Relaxed surfaces of SbTe3Sc4 (Pm-3m)

Miller indices refer to the conventional cell with roughly a = 5.9 Å. A slab's termination, or an adsorbate's site, needn't be the most stable one. Unless it was free, the lattice is the bulk crystal's, which may come from another functional.

A (100) slab (3 Sb, 12 Sc and 9 Te atoms), relaxed in r2SCAN with the first 8 atoms held:
24
Lattice="5.8814 0 0 0 5.8814 0 0 0 29.6035" pbc="T T F"
Sb 0 0 13.331
Sc 2.941 0 13.331
Sc 0 2.941 13.331
Te 2.941 2.941 13.331
Sc 0 0 16.272
Te 2.941 0 16.272
Te 0 2.941 16.272
Sc 2.941 2.941 16.272
Te 2.941 2.941 7.238
Sb 0 0 7.291
Sc 2.941 0 7.671
Sc 0 2.941 7.671
Sc 2.941 2.941 10.244
Sc 0 0 10.314
Te 2.941 0 10.464
Te 0 2.941 10.464
Sb 0 0 19.124
Te 2.941 2.941 19.107
Sc 2.941 0 19.422
Sc 0 2.941 19.422
Sc 0 0 21.886
Sc 2.941 2.941 21.877
Te 2.941 0 22.447
Te 0 2.941 22.447
